Relaxed structures: R-3m B13C2(01-12) on P63/mmc Ru(10-10)

3 cells of B13C2(01-12) on 8 of Ru(10-10), with [01-1-1] along [1-210]; the film is strained by +4.2% and +0.8% in the plane and −1.9% along its normal. The learned potential PET-MAD placed the film on the substrate, for up to three pairs of terminations. DFT then relaxed up to 6 Å on each side of the interface, with the rest of the substrate held and the rest of the film rigid, and the same atoms of each slab alone.

The interface (117 B, 18 C and 80 Ru atoms), relaxed in r2SCAN+rVV10:
215
Lattice="5.3983 0 0 0 17.0677 0 0 0 34.56" pbc="T T F"
Ru 0.001 3.196 6.646
Ru 2.7 3.196 6.646
Ru 0.001 7.463 6.646
Ru 2.7 7.463 6.646
Ru 0.001 11.73 6.646
Ru 2.7 11.73 6.646
Ru 0.001 15.996 6.646
Ru 2.7 15.996 6.646
Ru 1.352 1.063 7.308
Ru 4.051 1.063 7.308
Ru 1.352 5.33 7.308
Ru 4.051 5.33 7.308
Ru 1.352 9.597 7.308
Ru 4.051 9.597 7.308
Ru 1.352 13.863 7.308
Ru 4.051 13.863 7.308
Ru 1.349 3.199 8.832
Ru 4.048 3.199 8.832
Ru 1.349 7.466 8.832
Ru 4.048 7.466 8.832
Ru 1.349 11.732 8.832
Ru 4.048 11.732 8.832
Ru 1.349 15.999 8.832
Ru 4.048 15.999 8.832
Ru 0 1.065 9.601
Ru 2.699 1.065 9.601
Ru 0 5.332 9.601
Ru 2.699 5.332 9.601
Ru 0 9.598 9.601
Ru 2.699 9.598 9.601
Ru 0 13.865 9.601
Ru 2.699 13.865 9.601
Ru 2.698 3.2 11.186
Ru 5.397 3.2 11.186
Ru 2.698 7.466 11.186
Ru 5.397 7.466 11.186
Ru 2.698 11.733 11.186
Ru 5.397 11.733 11.186
Ru 2.698 16 11.186
Ru 5.397 16 11.186
Ru 4.047 1.071 11.933
Ru 4.047 9.595 11.933
Ru 1.356 13.867 11.932
Ru 4.044 13.867 11.937
Ru 1.351 1.076 11.963
Ru 1.358 5.333 11.982
Ru 4.046 5.333 11.958
Ru 1.35 9.59 11.963
Ru 4.07 3.213 13.526
Ru 4.07 7.453 13.526
Ru 1.357 11.736 13.52
Ru 4.045 11.736 13.512
Ru 1.357 15.997 13.52
Ru 4.045 15.998 13.512
Ru 1.355 3.215 13.568
Ru 1.355 7.451 13.568
Ru 2.696 1.074 14.234
Ru 2.696 9.591 14.234
Ru 0.018 13.867 14.212
Ru 2.713 13.867 14.235
Ru 5.378 1.06 14.288
Ru 5.397 5.333 14.337
Ru 5.378 9.606 14.288
Ru 2.715 5.333 14.366
Ru 2.709 3.172 15.827
Ru 2.709 7.494 15.828
Ru 2.691 11.758 15.782
Ru 5.351 11.762 15.805
Ru 2.69 15.976 15.781
Ru 5.352 15.973 15.804
Ru 0.001 3.17 15.884
Ru 0.001 7.496 15.884
Ru 1.383 0.94 16.499
Ru 1.383 9.727 16.499
Ru 4.028 0.986 16.621
Ru 4.028 9.679 16.622
Ru 1.334 13.867 16.645
Ru 4.102 13.867 16.578
Ru 1.337 5.332 16.735
Ru 4.135 5.334 16.775
B 1.678 2.699 17.69
B 1.678 7.97 17.69
B 5.366 12.686 17.825
B 5.366 15.05 17.825
B 5.366 1.8 17.989
B 5.334 3.678 18.026
B 5.336 6.993 18.026
B 5.368 8.87 17.99
B 2.805 13.87 18.067
C 2.23 10.939 18.24
C 2.229 16.799 18.24
C 2.419 5.335 18.503
B 1.573 12.377 18.609
B 1.574 15.36 18.609
B 3.68 10.774 18.653
B 3.68 16.963 18.654
B 1.563 1.106 18.763
B 1.612 4.024 18.841
B 1.613 6.646 18.842
B 1.563 9.565 18.764
B 3.885 5.334 18.865
B 4.383 13.869 18.988
B 4.372 2.582 19.234
B 4.372 8.088 19.233
B 2.576 2.55 19.281
B 2.576 8.12 19.281
B 5.362 12.345 19.546
B 5.364 15.393 19.545
B 2.5 13.868 19.586
B 0 1.097 19.661
B 0.001 9.572 19.662
B 0.031 4.004 19.777
B 0.031 6.666 19.776
C 4.571 10.964 19.88
C 4.57 16.773 19.88
C 4.675 5.335 20.133
B 1.42 12.899 20.447
B 1.421 14.838 20.447
B 1.548 1.603 20.471
B 1.568 3.416 20.512
B 1.568 7.254 20.512
B 1.549 9.067 20.472
B 5.252 13.869 20.605
B 5.36 2.508 20.715
B 5.361 8.162 20.715
B 3.801 11.015 21.371
B 3.801 16.723 21.372
B 3.811 5.335 21.459
B 2.254 0.561 21.645
B 2.255 10.109 21.646
B 2.237 11.916 21.638
B 2.237 15.821 21.639
B 2.257 4.436 21.681
B 2.256 6.233 21.681
C 4.529 13.868 22.032
C 4.523 2.492 22.083
C 4.523 8.178 22.083
B 3.777 1.107 22.455
B 3.78 3.874 22.456
B 3.777 6.797 22.455
B 3.78 9.563 22.456
B 3.777 12.486 22.455
B 3.78 15.252 22.456
B 0.307 2.487 22.914
B 1.225 5.335 22.859
B 0.307 8.176 22.914
B 1.225 11.024 22.859
B 0.307 13.866 22.914
B 1.225 16.713 22.859
B 4.776 5.335 22.974
B 4.776 11.025 22.974
B 4.776 16.714 22.974
B 2.222 1.102 23.378
B 2.22 3.879 23.378
B 2.222 6.792 23.378
B 2.22 9.569 23.378
B 2.222 12.481 23.378
B 2.22 15.258 23.378
C 1.478 2.49 23.76
C 1.478 8.179 23.76
C 1.478 13.869 23.76
B 3.758 0.557 24.167
B 3.756 4.425 24.168
B 3.758 6.247 24.167
B 3.756 10.114 24.168
B 3.758 11.936 24.167
B 3.756 15.804 24.168
B 2.186 5.336 24.394
B 2.186 11.026 24.394
B 2.186 16.715 24.394
B 0.656 2.489 25.159
B 0.656 8.179 25.159
B 0.656 13.868 25.159
B 4.458 1.589 25.384
B 4.459 3.392 25.384
B 4.458 7.278 25.384
B 4.459 9.082 25.384
B 4.458 12.968 25.384
B 4.459 14.771 25.384
C 1.35 5.336 25.785
C 1.35 11.025 25.785
C 1.35 16.715 25.785
B 0.619 3.976 26.144
B 0.619 9.665 26.144
B 0.619 15.355 26.144
B 0.624 1.007 26.15
B 0.624 6.696 26.15
B 0.624 12.385 26.15
B 3.411 2.494 26.611
B 3.411 8.183 26.611
B 3.411 13.872 26.611
B 1.667 2.492 26.675
B 2.441 5.337 26.74
B 1.667 8.181 26.675
B 2.441 11.027 26.74
B 1.667 13.87 26.675
B 2.441 16.716 26.74
B 4.432 1.002 27.112
B 4.433 3.981 27.11
B 4.432 6.692 27.112
B 4.433 9.67 27.11
B 4.432 12.381 27.112
B 4.433 15.36 27.11
C 3.735 5.338 27.311
C 3.735 11.027 27.311
C 3.735 16.717 27.311
B 0.512 1.689 27.735
B 0.513 3.296 27.731
B 0.512 7.378 27.735
B 0.513 8.986 27.731
B 0.512 13.068 27.735
B 0.513 14.675 27.731
B 4.513 2.494 27.963
B 4.513 8.183 27.963
B 4.513 13.872 27.963

The strained slab of R-3m B13C2(01-12) alone (117 B and 18 C atoms), relaxed in r2SCAN+rVV10:
135
Lattice="5.3983 0 0 0 17.0677 0 0 0 24" pbc="T T F"
B 1.453 2.491 6.877
B 1.453 8.181 6.877
B 1.453 13.87 6.877
B 0.075 1.698 7.122
B 0.074 3.284 7.122
B 0.075 7.387 7.122
B 0.074 8.974 7.122
B 0.075 13.076 7.122
B 0.075 14.663 7.122
C 2.221 5.336 7.586
C 2.221 11.025 7.586
C 2.221 16.714 7.586
B 1.55 1.018 7.737
B 1.549 3.965 7.738
B 1.55 6.707 7.737
B 1.549 9.654 7.737
B 1.55 12.396 7.737
B 1.549 15.343 7.737
B 4.332 2.491 8.204
B 3.507 5.336 8.245
B 4.332 8.18 8.204
B 3.507 11.025 8.244
B 4.332 13.869 8.204
B 3.507 16.715 8.244
B 2.576 2.492 8.257
B 2.576 8.181 8.257
B 2.576 13.87 8.257
B 5.351 1.016 8.712
B 5.35 3.966 8.712
B 5.351 6.705 8.712
B 5.351 9.655 8.712
B 5.351 12.394 8.712
B 5.351 15.345 8.712
C 4.656 5.336 9.112
C 4.656 11.025 9.112
C 4.656 16.714 9.112
B 1.563 1.571 9.492
B 1.563 3.411 9.493
B 1.563 7.26 9.492
B 1.563 9.101 9.493
B 1.563 12.949 9.492
B 1.563 14.79 9.493
B 5.346 2.491 9.723
B 5.346 8.18 9.723
B 5.346 13.869 9.723
B 3.822 5.336 10.532
B 3.822 11.025 10.532
B 3.822 16.714 10.532
B 2.256 0.569 10.732
B 2.257 4.413 10.732
B 2.256 6.258 10.732
B 2.257 10.102 10.732
B 2.256 11.947 10.732
B 2.257 15.791 10.732
C 4.554 2.491 11.135
C 4.554 8.18 11.135
C 4.554 13.869 11.135
B 3.795 1.108 11.541
B 3.798 3.875 11.541
B 3.795 6.797 11.541
B 3.798 9.564 11.541
B 3.795 12.487 11.541
B 3.798 15.253 11.541
B 1.243 5.336 11.944
B 1.243 11.025 11.944
B 1.243 16.714 11.944
B 0.325 2.488 11.999
B 0.325 8.177 11.999
B 0.325 13.866 11.999
B 4.794 5.336 12.059
B 4.794 11.025 12.059
B 4.794 16.715 12.059
B 2.24 1.103 12.464
B 2.238 3.88 12.463
B 2.24 6.792 12.464
B 2.238 9.569 12.463
B 2.24 12.481 12.464
B 2.238 15.258 12.463
C 1.496 2.491 12.845
C 1.496 8.18 12.845
C 1.496 13.869 12.845
B 3.776 0.558 13.252
B 3.774 4.426 13.253
B 3.776 6.247 13.252
B 3.774 10.115 13.253
B 3.776 11.936 13.252
B 3.774 15.804 13.253
B 2.204 5.337 13.48
B 2.204 11.026 13.48
B 2.204 16.715 13.48
B 0.674 2.49 14.244
B 0.674 8.179 14.244
B 0.674 13.868 14.244
B 4.476 1.59 14.47
B 4.477 3.393 14.469
B 4.476 7.279 14.47
B 4.477 9.082 14.469
B 4.476 12.968 14.47
B 4.477 14.771 14.469
C 1.368 5.337 14.871
C 1.368 11.026 14.871
C 1.368 16.715 14.871
B 0.642 1.007 15.236
B 0.637 3.977 15.23
B 0.642 6.696 15.236
B 0.637 9.666 15.23
B 0.642 12.386 15.236
B 0.637 15.355 15.23
B 3.429 2.494 15.697
B 3.429 8.183 15.697
B 3.429 13.873 15.697
B 1.685 2.493 15.761
B 2.459 5.338 15.826
B 1.685 8.182 15.761
B 2.459 11.027 15.826
B 1.685 13.871 15.761
B 2.459 16.717 15.826
B 4.45 1.003 16.198
B 4.451 3.982 16.196
B 4.45 6.692 16.198
B 4.451 9.671 16.196
B 4.45 12.382 16.198
B 4.451 15.36 16.196
C 3.752 5.339 16.396
C 3.752 11.028 16.396
C 3.752 16.717 16.396
B 0.53 1.69 16.82
B 0.531 3.297 16.816
B 0.53 7.379 16.82
B 0.531 8.986 16.816
B 0.53 13.069 16.82
B 0.531 14.676 16.816
B 4.531 2.495 17.049
B 4.531 8.184 17.049
B 4.531 13.873 17.049

The interface (117 B, 18 C and 80 Ru atoms), relaxed in r2SCAN+rVV10:
215
Lattice="5.3983 0 0 0 17.0677 0 0 0 35.84" pbc="T T F"
Ru 0.001 3.196 7.133
Ru 2.7 3.196 7.133
Ru 0.001 7.463 7.133
Ru 2.7 7.463 7.133
Ru 0.001 11.73 7.133
Ru 2.7 11.73 7.133
Ru 0.001 15.996 7.133
Ru 2.7 15.996 7.133
Ru 1.352 1.063 7.795
Ru 4.051 1.063 7.795
Ru 1.352 5.33 7.795
Ru 4.051 5.33 7.795
Ru 1.352 9.597 7.795
Ru 4.051 9.597 7.795
Ru 1.352 13.863 7.795
Ru 4.051 13.863 7.795
Ru 1.349 3.199 9.319
Ru 4.048 3.199 9.319
Ru 1.349 7.466 9.319
Ru 4.048 7.466 9.319
Ru 1.349 11.732 9.319
Ru 4.048 11.732 9.319
Ru 1.349 15.999 9.319
Ru 4.048 15.999 9.319
Ru 0 1.065 10.088
Ru 2.699 1.065 10.088
Ru 0 5.332 10.088
Ru 2.699 5.332 10.088
Ru 0 9.598 10.088
Ru 2.699 9.598 10.088
Ru 0 13.865 10.088
Ru 2.699 13.865 10.088
Ru 2.698 3.2 11.673
Ru 5.397 3.2 11.673
Ru 2.698 7.466 11.673
Ru 5.397 7.466 11.673
Ru 2.698 11.733 11.673
Ru 5.397 11.733 11.673
Ru 2.698 16 11.673
Ru 5.397 16 11.673
Ru 1.347 1.074 12.438
Ru 4.051 1.076 12.448
Ru 1.347 9.592 12.438
Ru 4.051 9.589 12.448
Ru 1.355 13.867 12.395
Ru 4.048 13.867 12.406
Ru 1.347 5.333 12.477
Ru 4.04 5.333 12.46
Ru 1.337 3.209 14.024
Ru 1.337 7.457 14.025
Ru 1.365 11.719 13.993
Ru 4.07 11.722 14.016
Ru 1.365 16.015 13.993
Ru 4.07 16.011 14.016
Ru 4.013 3.214 14.054
Ru 4.013 7.452 14.054
Ru 0.073 13.867 14.657
Ru 2.728 13.867 14.66
Ru 0.004 1.08 14.784
Ru 2.688 1.085 14.79
Ru 5.362 5.333 14.785
Ru 0.004 9.585 14.784
Ru 2.688 9.581 14.79
Ru 2.642 5.333 14.926
Ru 0.012 3.207 16.293
Ru 0.011 7.459 16.293
Ru 0.025 11.736 16.265
Ru 2.678 11.729 16.298
Ru 0.025 15.998 16.265
Ru 2.678 16.004 16.298
Ru 2.669 3.169 16.368
Ru 2.669 7.496 16.368
Ru 4.04 13.867 16.858
Ru 4.009 0.987 17.049
Ru 4.008 9.679 17.049
Ru 1.401 13.867 16.975
Ru 1.382 0.972 17.19
Ru 1.383 9.694 17.19
Ru 1.203 5.333 17.334
Ru 3.948 5.331 17.301
B 5.372 12.881 18.209
B 5.372 14.854 18.209
B 5.353 2.017 18.29
B 5.226 3.761 18.314
B 5.226 6.905 18.314
B 5.353 8.65 18.29
B 3.701 2.718 18.389
B 3.703 7.952 18.391
B 3.82 13.867 18.753
B 2.177 10.937 19.071
B 2.178 16.798 19.071
B 2.382 5.333 19.213
B 0.693 0.618 19.372
B 0.693 10.049 19.373
B 0.643 11.882 19.404
B 0.644 15.852 19.404
B 0.836 4.463 19.485
B 0.836 6.204 19.484
C 2.987 2.529 19.806
C 2.989 8.14 19.807
C 2.914 13.868 19.946
B 2.245 1.142 20.184
B 2.246 9.526 20.185
B 2.194 12.425 20.151
B 2.196 15.311 20.152
B 2.295 3.893 20.268
B 2.296 6.774 20.268
B 3.237 10.986 20.606
B 5.029 10.989 20.585
B 5.03 16.745 20.584
B 3.238 16.753 20.607
B 4.153 2.529 20.69
B 3.331 5.333 20.726
B 5.14 5.334 20.662
B 4.149 8.138 20.696
B 4.062 13.868 20.881
B 0.684 1.137 21.092
B 0.685 9.531 21.093
B 0.677 12.453 21.102
B 0.679 15.282 21.102
B 0.749 3.873 21.169
B 0.749 6.794 21.169
C 5.361 2.517 21.481
C 5.361 8.151 21.481
C 5.371 13.868 21.469
B 2.232 0.577 21.891
B 2.279 4.431 21.946
B 2.279 6.235 21.946
B 2.234 10.093 21.891
B 2.227 11.897 21.879
B 2.228 15.841 21.88
B 0.638 10.999 22.109
B 0.638 16.737 22.109
B 0.687 5.333 22.161
B 4.539 2.489 22.883
B 4.539 8.179 22.883
B 4.539 13.868 22.883
B 2.956 1.581 23.132
B 2.958 3.398 23.132
B 2.956 7.27 23.132
B 2.958 9.087 23.132
B 2.956 12.959 23.132
B 2.958 14.777 23.132
C 5.227 5.334 23.538
C 5.227 11.023 23.538
C 5.227 16.712 23.538
B 4.48 1.029 23.918
B 4.477 3.952 23.918
B 4.48 6.718 23.918
B 4.477 9.641 23.918
B 4.48 12.407 23.918
B 4.477 15.33 23.918
B 1.925 2.49 24.321
B 1.925 8.179 24.321
B 1.925 13.868 24.321
B 0.078 2.49 24.437
B 1.007 5.331 24.376
B 0.078 8.18 24.437
B 1.007 11.021 24.376
B 0.078 13.869 24.437
B 1.007 16.71 24.376
B 2.936 1.039 24.834
B 2.937 3.939 24.835
B 2.936 6.729 24.834
B 2.937 9.628 24.835
B 2.936 12.418 24.834
B 2.937 15.317 24.835
C 2.21 5.333 25.184
C 2.21 11.022 25.184
C 2.21 16.711 25.184
B 4.457 1.601 25.62
B 4.458 3.379 25.62
B 4.457 7.29 25.62
B 4.458 9.069 25.62
B 4.457 12.98 25.62
B 4.458 14.758 25.62
B 2.895 2.491 25.895
B 2.895 8.18 25.895
B 2.895 13.869 25.895
B 1.297 5.337 26.525
B 1.297 11.026 26.525
B 1.297 16.715 26.525
B 5.184 0.528 26.774
B 5.186 4.452 26.773
B 5.184 6.217 26.774
B 5.186 10.141 26.773
B 5.184 11.906 26.774
B 5.186 15.83 26.773
C 2.036 2.488 27.337
C 2.036 8.178 27.337
C 2.036 13.867 27.337
B 1.317 1.07 27.597
B 1.321 3.907 27.593
B 1.317 6.759 27.597
B 1.321 9.597 27.593
B 1.317 12.448 27.597
B 1.321 15.286 27.593
B 2.367 5.332 27.893
B 2.367 11.022 27.893
B 2.367 16.711 27.893
B 4.103 5.336 27.955
B 4.103 11.026 27.955
B 4.103 16.715 27.955
B 3.158 2.501 28.281
B 3.158 8.19 28.281
B 3.158 13.879 28.281
B 5.059 1.139 28.371
B 5.047 3.841 28.366
B 5.059 6.828 28.371
B 5.047 9.531 28.366
B 5.059 12.517 28.371
B 5.047 15.22 28.366
C 4.522 2.489 28.787
C 4.522 8.178 28.787
C 4.522 13.867 28.787

The strained slab of R-3m B13C2(01-12) alone (117 B and 18 C atoms), relaxed in r2SCAN+rVV10:
135
Lattice="5.3983 0 0 0 17.0677 0 0 0 24" pbc="T T F"
B 5.331 1.665 6.776
B 5.326 7.357 6.785
B 5.326 13.047 6.785
B 3.841 2.087 6.98
B 0.349 3.143 6.955
B 3.828 7.766 6.978
B 0.353 8.833 6.954
B 3.83 13.458 6.979
B 0.353 14.523 6.954
B 0.773 0.549 7.773
B 0.784 4.467 7.782
B 2.233 5.35 7.772
B 0.772 6.238 7.773
B 0.786 10.156 7.782
B 2.233 11.041 7.774
B 0.771 11.927 7.774
B 0.788 15.846 7.782
B 2.235 16.73 7.774
C 3.013 2.511 8.117
C 3.01 8.2 8.117
C 3.01 13.89 8.117
B 2.323 1.125 8.602
B 4.527 2.452 8.57
B 2.334 3.862 8.601
B 2.325 6.812 8.601
B 4.534 8.133 8.557
B 2.335 9.551 8.602
B 2.323 12.504 8.602
B 4.533 13.823 8.559
B 2.336 15.241 8.602
B 5.169 5.327 9.014
B 5.169 11.014 9.015
B 5.17 16.704 9.013
B 3.377 5.333 9.067
B 3.377 11.024 9.067
B 3.379 16.714 9.067
B 0.778 1.106 9.512
B 0.786 3.869 9.529
B 0.781 6.794 9.512
B 0.786 9.556 9.529
B 0.778 12.483 9.513
B 0.786 15.246 9.528
C 5.395 2.488 9.813
C 5.394 8.174 9.811
C 5.393 13.865 9.811
B 2.339 0.563 10.299
B 2.34 4.409 10.301
B 2.341 6.252 10.299
B 2.34 10.099 10.301
B 2.34 11.942 10.299
B 2.34 15.788 10.301
B 0.773 5.332 10.511
B 0.773 11.02 10.511
B 0.772 16.709 10.51
B 4.644 2.488 11.25
B 4.644 8.178 11.25
B 4.644 13.867 11.25
B 3.061 1.579 11.499
B 3.063 3.397 11.499
B 3.061 7.269 11.499
B 3.063 9.086 11.499
B 3.061 12.958 11.499
B 3.063 14.776 11.499
C 5.332 5.333 11.905
C 5.332 11.022 11.905
C 5.332 16.711 11.905
B 4.585 1.028 12.285
B 4.581 3.951 12.285
B 4.585 6.717 12.285
B 4.581 9.64 12.285
B 4.585 12.406 12.285
B 4.581 15.329 12.285
B 2.03 2.489 12.688
B 1.111 5.33 12.743
B 2.03 8.178 12.688
B 1.111 11.02 12.743
B 2.03 13.867 12.688
B 1.111 16.709 12.743
B 0.183 2.489 12.803
B 0.183 8.179 12.803
B 0.183 13.868 12.803
B 3.041 1.038 13.2
B 3.042 3.938 13.201
B 3.041 6.728 13.2
B 3.042 9.627 13.201
B 3.041 12.417 13.2
B 3.042 15.316 13.201
C 2.315 5.332 13.551
C 2.315 11.021 13.551
C 2.315 16.71 13.551
B 4.561 1.6 13.987
B 4.563 3.378 13.987
B 4.561 7.289 13.987
B 4.563 9.068 13.987
B 4.561 12.979 13.987
B 4.563 14.757 13.987
B 3 2.49 14.261
B 3 8.179 14.261
B 3 13.868 14.261
B 1.402 5.336 14.892
B 1.402 11.025 14.892
B 1.402 16.714 14.892
B 5.289 0.527 15.14
B 5.29 4.451 15.14
B 5.289 6.216 15.14
B 5.29 10.14 15.14
B 5.289 11.905 15.14
B 5.29 15.829 15.14
C 2.141 2.487 15.704
C 2.141 8.177 15.704
C 2.141 13.866 15.704
B 1.422 1.069 15.963
B 1.426 3.906 15.96
B 1.422 6.758 15.963
B 1.426 9.595 15.96
B 1.422 12.447 15.963
B 1.426 15.285 15.96
B 2.472 5.332 16.259
B 4.208 5.335 16.322
B 2.472 11.021 16.259
B 4.208 11.025 16.322
B 2.472 16.71 16.259
B 4.208 16.714 16.322
B 3.263 2.499 16.648
B 3.263 8.189 16.648
B 3.263 13.878 16.648
B 5.163 1.138 16.738
B 5.152 3.84 16.733
B 5.163 6.827 16.738
B 5.152 9.53 16.733
B 5.163 12.516 16.738
B 5.152 15.219 16.733
C 4.627 2.488 17.154
C 4.627 8.177 17.154
C 4.627 13.866 17.154

The interface (117 B, 18 C and 80 Ru atoms), relaxed in r2SCAN+rVV10:
215
Lattice="5.3983 0 0 0 17.0677 0 0 0 34.56" pbc="T T F"
Ru 0.001 3.196 6.574
Ru 2.7 3.196 6.574
Ru 0.001 7.463 6.574
Ru 2.7 7.463 6.574
Ru 0.001 11.73 6.574
Ru 2.7 11.73 6.574
Ru 0.001 15.996 6.574
Ru 2.7 15.996 6.574
Ru 1.352 1.063 7.236
Ru 4.051 1.063 7.236
Ru 1.352 5.33 7.236
Ru 4.051 5.33 7.236
Ru 1.352 9.597 7.236
Ru 4.051 9.597 7.236
Ru 1.352 13.863 7.236
Ru 4.051 13.863 7.236
Ru 1.349 3.199 8.76
Ru 4.048 3.199 8.76
Ru 1.349 7.466 8.76
Ru 4.048 7.466 8.76
Ru 1.349 11.732 8.76
Ru 4.048 11.732 8.76
Ru 1.349 15.999 8.76
Ru 4.048 15.999 8.76
Ru 0 1.065 9.529
Ru 2.699 1.065 9.529
Ru 0 5.332 9.529
Ru 2.699 5.332 9.529
Ru 0 9.598 9.529
Ru 2.699 9.598 9.529
Ru 0 13.865 9.529
Ru 2.699 13.865 9.529
Ru 2.698 3.2 11.114
Ru 5.397 3.2 11.114
Ru 2.698 7.466 11.114
Ru 5.397 7.466 11.114
Ru 2.698 11.733 11.114
Ru 5.397 11.733 11.114
Ru 2.698 16 11.114
Ru 5.397 16 11.114
Ru 1.342 5.328 11.848
Ru 1.351 1.061 11.873
Ru 4.046 1.064 11.893
Ru 4.055 5.33 11.873
Ru 1.35 9.607 11.863
Ru 4.043 9.603 11.886
Ru 1.344 13.868 11.886
Ru 4.055 13.868 11.91
Ru 1.362 3.182 13.448
Ru 1.352 7.482 13.425
Ru 4.062 3.204 13.477
Ru 4.053 7.468 13.466
Ru 1.347 11.742 13.457
Ru 4.045 11.745 13.476
Ru 1.352 15.995 13.461
Ru 4.045 15.994 13.48
Ru 0.076 5.329 14.146
Ru 2.672 5.32 14.137
Ru 0 1.061 14.183
Ru 2.705 1.056 14.221
Ru 2.692 9.602 14.206
Ru 5.396 9.604 14.166
Ru 0.019 13.865 14.249
Ru 2.693 13.863 14.264
Ru 0.076 7.48 15.722
Ru 0.012 11.712 15.735
Ru 0.016 16.004 15.744
Ru 0.034 3.204 15.751
Ru 2.711 3.225 15.791
Ru 2.669 7.457 15.758
Ru 2.696 11.717 15.809
Ru 2.702 16 15.804
Ru 4.045 5.449 16.255
Ru 4.013 1.139 16.512
Ru 4.004 9.511 16.475
Ru 1.279 1.141 16.586
Ru 1.407 5.321 16.63
Ru 1.264 9.544 16.598
Ru 3.996 13.854 16.603
Ru 1.363 13.855 16.743
C 3.553 11.065 17.776
B 5.154 11.057 17.791
C 3.545 16.599 17.763
B 5.142 16.596 17.798
B 2.871 6.543 17.946
B 2.823 4.002 18.004
B 2.829 12.449 18.006
B 2.821 15.214 18.014
C 3.766 5.223 18.134
B 5.304 5.231 18.06
B 2.737 0.793 18.177
B 0.092 2.353 18.175
B 0.107 8.22 18.171
B 2.766 9.788 18.186
B 3.651 2.387 18.349
B 3.696 8.197 18.337
B 0.12 13.82 18.466
B 1.16 6.564 18.741
B 3.799 13.827 18.7
B 1.111 0.902 18.811
B 1.158 3.973 18.773
B 1.14 9.661 18.822
B 1.183 12.404 18.84
B 1.179 15.235 18.835
C 0.43 11.027 19.208
C 0.414 16.6 19.207
C 0.518 5.283 19.469
B 2.67 3.33 19.626
B 2.732 7.206 19.584
B 2.644 1.54 19.689
B 2.672 9.001 19.679
B 2.683 12.896 19.715
B 2.68 14.743 19.719
B 1.002 2.418 19.773
B 1.033 8.122 19.754
B 1.083 13.819 19.926
B 4.985 10.992 20.598
B 4.981 16.634 20.601
B 4.976 5.275 20.693
B 3.408 0.502 20.868
B 3.399 4.357 20.87
B 3.41 6.19 20.865
B 3.412 10.054 20.864
B 3.409 11.869 20.879
B 3.409 15.758 20.882
C 0.307 2.44 21.232
C 0.32 8.104 21.217
C 0.285 13.812 21.303
B 4.947 1.034 21.645
B 4.956 9.517 21.635
B 4.933 3.814 21.675
B 4.936 6.735 21.673
B 4.94 12.412 21.672
B 4.94 15.211 21.672
B 1.482 2.429 22.121
B 2.37 5.279 22.084
B 1.482 8.118 22.121
B 2.369 10.965 22.091
B 1.482 13.807 22.121
B 2.366 16.659 22.095
B 0.553 5.277 22.181
B 0.553 10.966 22.181
B 0.553 16.655 22.181
B 3.398 1.044 22.586
B 3.395 3.821 22.585
B 3.398 6.733 22.586
B 3.395 9.51 22.585
B 3.398 12.422 22.586
B 3.395 15.199 22.585
C 2.653 2.432 22.967
C 2.653 8.121 22.967
C 2.653 13.81 22.967
B 4.921 0.493 23.37
B 4.92 4.37 23.371
B 4.921 6.183 23.37
B 4.92 10.059 23.371
B 4.921 11.872 23.37
B 4.92 15.749 23.371
B 3.337 5.276 23.62
B 3.337 10.965 23.62
B 3.337 16.654 23.62
B 1.83 2.429 24.354
B 1.83 8.118 24.354
B 1.83 13.807 24.354
B 0.247 1.514 24.573
B 0.248 3.343 24.559
B 0.247 7.204 24.573
B 0.248 9.032 24.559
B 0.247 12.893 24.573
B 0.248 14.721 24.559
C 2.556 5.274 25.04
C 2.556 10.963 25.04
C 2.556 16.652 25.04
B 1.79 0.969 25.342
B 1.786 3.893 25.329
B 1.79 6.658 25.342
B 1.786 9.583 25.329
B 1.79 12.347 25.342
B 1.786 15.272 25.329
B 2.815 2.442 25.849
B 4.604 2.437 25.81
B 2.815 8.131 25.849
B 4.604 8.126 25.81
B 2.815 13.82 25.849
B 4.604 13.815 25.81
B 3.467 5.214 26.227
B 3.467 10.903 26.227
B 3.467 16.592 26.227
B 0.239 0.973 26.273
B 0.258 3.907 26.252
B 0.239 6.662 26.273
B 0.258 9.596 26.252
B 0.239 12.352 26.273
B 0.258 15.285 26.252
C 4.972 5.291 26.717
C 4.972 10.98 26.717
C 4.972 16.67 26.717
B 1.787 1.578 27.071
B 0.325 2.457 27.134
B 1.794 3.345 27.078
B 1.787 7.267 27.071
B 0.325 8.146 27.134
B 1.794 9.034 27.078
B 1.787 12.957 27.071
B 0.325 13.836 27.134
B 1.794 14.723 27.078
B 2.281 0.266 27.873
B 4.121 4.908 27.852
B 2.281 5.955 27.873
B 4.121 10.598 27.852
B 2.281 11.644 27.873
B 4.121 16.287 27.852
B 2.643 4.462 28.034
B 2.643 10.151 28.034
B 2.643 15.841 28.034
